Relaxed structures from a DFT study of MoO(C2H4)Cl3 adsorbed on Mo(110)

They can include metastable forms and reference structures, such as a clean host or a free molecule. Learned potentials proposed many of the starting structures, and made any amorphous part.

A slab (C2Cl3H4Mo65O), relaxed in rev-vdW-DF2 with the first 32 atoms held:
75
Lattice="10.9074 0 0 -3.6358 10.2836 0 0 0 25" pbc="T T F"
Mo 0 0 6
Mo 2.727 0 6
Mo 5.454 0 6
Mo 8.181 0 6
Mo -0.909 2.571 6
Mo 1.818 2.571 6
Mo 4.545 2.571 6
Mo 7.272 2.571 6
Mo -1.818 5.142 6
Mo 0.909 5.142 6
Mo 3.636 5.142 6
Mo 6.363 5.142 6
Mo -2.727 7.713 6
Mo 0 7.713 6
Mo 2.727 7.713 6
Mo 5.454 7.713 6
Mo 0.909 1.285 8.226
Mo 3.636 1.285 8.226
Mo 6.363 1.285 8.226
Mo 9.089 1.285 8.226
Mo 0 3.856 8.226
Mo 2.727 3.856 8.226
Mo 5.454 3.856 8.226
Mo 8.181 3.856 8.226
Mo -0.909 6.427 8.226
Mo 1.818 6.427 8.226
Mo 4.545 6.427 8.226
Mo 7.272 6.427 8.226
Mo -1.818 8.998 8.226
Mo 0.909 8.998 8.226
Mo 3.636 8.998 8.226
Mo 6.363 8.998 8.226
Mo 2.714 0.001 10.449
Mo 1.828 2.564 10.446
Mo 4.54 2.583 10.449
Mo 5.448 7.717 10.444
Mo 5.449 0.003 10.475
Mo 9.986 2.549 10.465
Mo 7.267 2.56 10.456
Mo -1.806 5.133 10.479
Mo 6.379 5.141 10.493
Mo 0.926 5.161 10.465
Mo 3.643 5.153 10.453
Mo -2.721 7.698 10.493
Mo 0.009 7.721 10.456
Mo 2.74 7.719 10.463
Mo 4.543 10.269 10.463
Mo 7.264 10.274 10.453
Mo 0.977 1.252 12.647
Mo 3.668 1.263 12.599
Mo 6.346 1.297 12.569
Mo 9.116 1.279 12.638
Mo 0.065 3.81 12.553
Mo 2.782 3.803 12.647
Mo 5.405 3.847 12.604
Mo 1.832 6.405 12.638
Mo 4.537 6.436 12.617
Mo -1.825 9.047 12.604
Mo 0.893 9.011 12.569
Mo 3.653 8.986 12.589
Mo 6.352 9.002 12.617
Mo 8.153 3.87 12.711
Mo -0.931 6.449 12.711
Mo 7.149 6.514 12.659
O 8.396 5.632 13.987
Cl 1.23 2.987 14.678
Mo -0.945 4.525 14.758
Cl 8.554 2.481 14.859
Cl 0.511 6.535 14.859
C -1.665 5.034 16.893
C -0.53 4.232 17.029
H 8.237 4.613 16.979
H -1.604 6.122 16.979
H -0.627 3.17 17.263
H 0.439 4.678 17.262

A slab (C2Cl3H4Mo65O), relaxed in rev-vdW-DF2 with the first 32 atoms held:
75
Lattice="10.9074 0 0 -3.6358 10.2836 0 0 0 25" pbc="T T F"
Mo 0 0 6
Mo 2.727 0 6
Mo 5.454 0 6
Mo 8.181 0 6
Mo -0.909 2.571 6
Mo 1.818 2.571 6
Mo 4.545 2.571 6
Mo 7.272 2.571 6
Mo -1.818 5.142 6
Mo 0.909 5.142 6
Mo 3.636 5.142 6
Mo 6.363 5.142 6
Mo -2.727 7.713 6
Mo 0 7.713 6
Mo 2.727 7.713 6
Mo 5.454 7.713 6
Mo 0.909 1.285 8.226
Mo 3.636 1.285 8.226
Mo 6.363 1.285 8.226
Mo 9.089 1.285 8.226
Mo 0 3.856 8.226
Mo 2.727 3.856 8.226
Mo 5.454 3.856 8.226
Mo 8.181 3.856 8.226
Mo -0.909 6.427 8.226
Mo 1.818 6.427 8.226
Mo 4.545 6.427 8.226
Mo 7.272 6.427 8.226
Mo -1.818 8.998 8.226
Mo 0.909 8.998 8.226
Mo 3.636 8.998 8.226
Mo 6.363 8.998 8.226
Mo 8.204 0.004 10.445
Mo 3.612 5.129 10.447
Mo 6.383 5.172 10.442
Mo 1.789 10.239 10.43
Mo -0.912 10.267 10.447
Mo -0.005 0.023 10.454
Mo 4.548 2.543 10.462
Mo 1.833 2.558 10.479
Mo 7.287 2.602 10.478
Mo 9.986 2.578 10.498
Mo 0.912 5.121 10.456
Mo -1.807 5.15 10.463
Mo -2.73 7.724 10.475
Mo 0.004 7.691 10.482
Mo 2.73 7.697 10.467
Mo 5.457 7.724 10.462
Mo 6.418 1.16 12.567
Mo 0.943 1.291 12.601
Mo 0.05 3.846 12.589
Mo 5.413 3.936 12.605
Mo -0.923 6.415 12.591
Mo 4.591 6.449 12.61
Mo 7.371 6.366 12.646
Mo 3.619 8.942 12.633
Mo -1.777 9.042 12.589
Mo 0.822 9.044 12.618
Mo 6.286 9.046 12.646
Mo 9.182 1.239 12.705
Mo 3.683 1.334 12.711
Mo 2.68 3.921 12.673
Mo 1.897 6.386 12.655
Mo 8.034 3.864 12.761
O 4.136 2.96 13.949
Mo 6.203 2.389 14.554
Cl 6.073 7.3 14.557
Cl 2.094 8.116 14.562
Cl 8.655 2.621 14.853
H 4.374 0.545 15.76
H 6.819 0.125 16.186
C 5.004 1.308 16.223
C 6.351 1.069 16.471
H 4.472 2.117 16.734
H 6.904 1.677 17.192

A slab (C2Cl3H4Mo65O), relaxed in rev-vdW-DF2 with the first 32 atoms held:
75
Lattice="10.9074 0 0 -3.6358 10.2836 0 0 0 25" pbc="T T F"
Mo 0 0 6
Mo 2.727 0 6
Mo 5.454 0 6
Mo 8.181 0 6
Mo -0.909 2.571 6
Mo 1.818 2.571 6
Mo 4.545 2.571 6
Mo 7.272 2.571 6
Mo -1.818 5.142 6
Mo 0.909 5.142 6
Mo 3.636 5.142 6
Mo 6.363 5.142 6
Mo -2.727 7.713 6
Mo 0 7.713 6
Mo 2.727 7.713 6
Mo 5.454 7.713 6
Mo 0.909 1.285 8.226
Mo 3.636 1.285 8.226
Mo 6.363 1.285 8.226
Mo 9.089 1.285 8.226
Mo 0 3.856 8.226
Mo 2.727 3.856 8.226
Mo 5.454 3.856 8.226
Mo 8.181 3.856 8.226
Mo -0.909 6.427 8.226
Mo 1.818 6.427 8.226
Mo 4.545 6.427 8.226
Mo 7.272 6.427 8.226
Mo -1.818 8.998 8.226
Mo 0.909 8.998 8.226
Mo 3.636 8.998 8.226
Mo 6.363 8.998 8.226
Mo 3.646 5.147 10.439
Mo 6.384 5.163 10.441
Mo 5.466 7.73 10.438
Mo 5.452 0 10.465
Mo 8.167 0.004 10.457
Mo 10.888 0.008 10.453
Mo 1.816 2.541 10.483
Mo 4.525 2.566 10.478
Mo 7.268 2.585 10.473
Mo 9.986 2.572 10.479
Mo -1.801 5.146 10.45
Mo 0.915 5.142 10.471
Mo -2.728 7.717 10.474
Mo 0.017 7.701 10.472
Mo 2.738 7.702 10.465
Mo -0.928 10.268 10.459
Mo 6.353 1.228 12.637
Mo 9.117 1.274 12.606
Mo -0.136 3.911 12.6
Mo 5.498 3.938 12.579
Mo -0.899 6.422 12.624
Mo 4.536 6.441 12.618
Mo 7.274 6.458 12.558
Mo -1.849 9.002 12.566
Mo 0.924 8.957 12.599
Mo 3.659 8.985 12.578
Mo 6.361 9.032 12.613
Mo 3.642 1.226 12.668
Mo 0.888 1.323 12.702
Mo 8.177 3.824 12.703
Mo 2.708 3.854 12.664
Mo 1.778 6.401 12.66
O 2.343 2.208 13.971
Mo 4.237 3.013 14.659
Cl 3.257 5.499 14.697
Cl 5.054 0.698 14.848
Cl 6.728 3.93 14.848
C 3.185 2.906 16.718
H 2.327 3.581 16.668
H 2.941 1.847 16.835
C 4.468 3.38 16.968
H 4.654 4.444 17.127
H 5.258 2.704 17.302

A slab (C2Cl3H4Mo65O), relaxed in rev-vdW-DF2 with the first 32 atoms held:
75
Lattice="10.9074 0 0 -3.6358 10.2836 0 0 0 25" pbc="T T F"
Mo 0 0 6
Mo 2.727 0 6
Mo 5.454 0 6
Mo 8.181 0 6
Mo -0.909 2.571 6
Mo 1.818 2.571 6
Mo 4.545 2.571 6
Mo 7.272 2.571 6
Mo -1.818 5.142 6
Mo 0.909 5.142 6
Mo 3.636 5.142 6
Mo 6.363 5.142 6
Mo -2.727 7.713 6
Mo 0 7.713 6
Mo 2.727 7.713 6
Mo 5.454 7.713 6
Mo 0.909 1.285 8.226
Mo 3.636 1.285 8.226
Mo 6.363 1.285 8.226
Mo 9.089 1.285 8.226
Mo 0 3.856 8.226
Mo 2.727 3.856 8.226
Mo 5.454 3.856 8.226
Mo 8.181 3.856 8.226
Mo -0.909 6.427 8.226
Mo 1.818 6.427 8.226
Mo 4.545 6.427 8.226
Mo 7.272 6.427 8.226
Mo -1.818 8.998 8.226
Mo 0.909 8.998 8.226
Mo 3.636 8.998 8.226
Mo 6.363 8.998 8.226
Mo 0.021 0.035 10.442
Mo 8.188 0.024 10.431
Mo 0.898 5.133 10.437
Mo 3.622 5.106 10.444
Mo -0.914 2.587 10.458
Mo 1.824 2.565 10.477
Mo 4.55 2.551 10.461
Mo 7.27 2.568 10.466
Mo 6.351 5.132 10.461
Mo 9.078 5.147 10.463
Mo 0.011 7.712 10.489
Mo 2.743 7.702 10.481
Mo 5.456 7.72 10.457
Mo 8.172 7.727 10.495
Mo -0.886 10.264 10.459
Mo 1.826 10.272 10.469
Mo 0.951 1.296 12.547
Mo 3.645 1.259 12.624
Mo 6.348 1.268 12.588
Mo 0.001 3.859 12.618
Mo 2.707 3.851 12.553
Mo 8.176 3.904 12.598
Mo 4.539 6.335 12.592
Mo -0.805 6.352 12.592
Mo 0.802 9.023 12.636
Mo 6.334 9.106 12.578
Mo 9.043 1.287 12.663
Mo 5.532 3.839 12.685
Mo 1.835 6.428 12.674
Mo 7.329 6.437 12.694
Mo -1.815 8.944 12.712
Mo 3.655 8.952 12.651
O 7.524 8.06 13.955
Mo 5.437 7.758 14.605
Cl 5.044 5.207 14.849
Cl 2.792 7.833 14.763
Cl 5.65 10.281 14.917
H 7.011 6.616 16.694
C 6.508 7.585 16.706
H 7.156 8.463 16.725
C 5.156 7.688 16.975
H 4.556 6.804 17.2
H 4.704 8.65 17.226

A slab (C2Cl3H4Mo65O), relaxed in rev-vdW-DF2 with the first 32 atoms held:
75
Lattice="10.9074 0 0 -3.6358 10.2836 0 0 0 25" pbc="T T F"
Mo 0 0 6
Mo 2.727 0 6
Mo 5.454 0 6
Mo 8.181 0 6
Mo -0.909 2.571 6
Mo 1.818 2.571 6
Mo 4.545 2.571 6
Mo 7.272 2.571 6
Mo -1.818 5.142 6
Mo 0.909 5.142 6
Mo 3.636 5.142 6
Mo 6.363 5.142 6
Mo -2.727 7.713 6
Mo 0 7.713 6
Mo 2.727 7.713 6
Mo 5.454 7.713 6
Mo 0.909 1.285 8.226
Mo 3.636 1.285 8.226
Mo 6.363 1.285 8.226
Mo 9.089 1.285 8.226
Mo 0 3.856 8.226
Mo 2.727 3.856 8.226
Mo 5.454 3.856 8.226
Mo 8.181 3.856 8.226
Mo -0.909 6.427 8.226
Mo 1.818 6.427 8.226
Mo 4.545 6.427 8.226
Mo 7.272 6.427 8.226
Mo -1.818 8.998 8.226
Mo 0.909 8.998 8.226
Mo 3.636 8.998 8.226
Mo 6.363 8.998 8.226
Mo 2.731 0.003 10.44
Mo 0.015 7.72 10.446
Mo 4.548 10.261 10.448
Mo 5.455 0.002 10.475
Mo 1.83 2.577 10.457
Mo 4.538 2.588 10.468
Mo 7.269 2.556 10.466
Mo 9.962 2.553 10.466
Mo 0.91 5.141 10.475
Mo 6.367 5.147 10.468
Mo 9.092 5.126 10.493
Mo 3.632 5.152 10.451
Mo -2.717 7.713 10.458
Mo 2.729 7.713 10.466
Mo 5.462 7.706 10.461
Mo 7.263 10.28 10.465
Mo 0.995 1.185 12.565
Mo 3.642 1.282 12.615
Mo 6.371 1.273 12.574
Mo 0.064 3.752 12.649
Mo 5.426 3.868 12.574
Mo 1.865 6.421 12.604
Mo 4.527 6.445 12.601
Mo -0.947 6.492 12.638
Mo -1.826 9.006 12.599
Mo 0.897 9.048 12.581
Mo 3.674 9.016 12.599
Mo 6.342 9.042 12.62
Mo 9.108 1.287 12.689
Mo 2.725 3.815 12.668
Mo 8.155 3.936 12.699
Mo 7.214 6.473 12.674
O 9.409 2.889 13.969
Cl 0.463 6.885 14.719
Mo -1.059 4.775 14.797
Cl 1.251 3.701 14.904
Cl 7.403 5.219 14.867
C 9.423 3.858 16.822
H -0.874 2.954 16.895
H 8.349 3.7 16.95
C -0.906 5.126 17.032
H 0.143 5.218 17.32
H -1.537 5.977 17.308
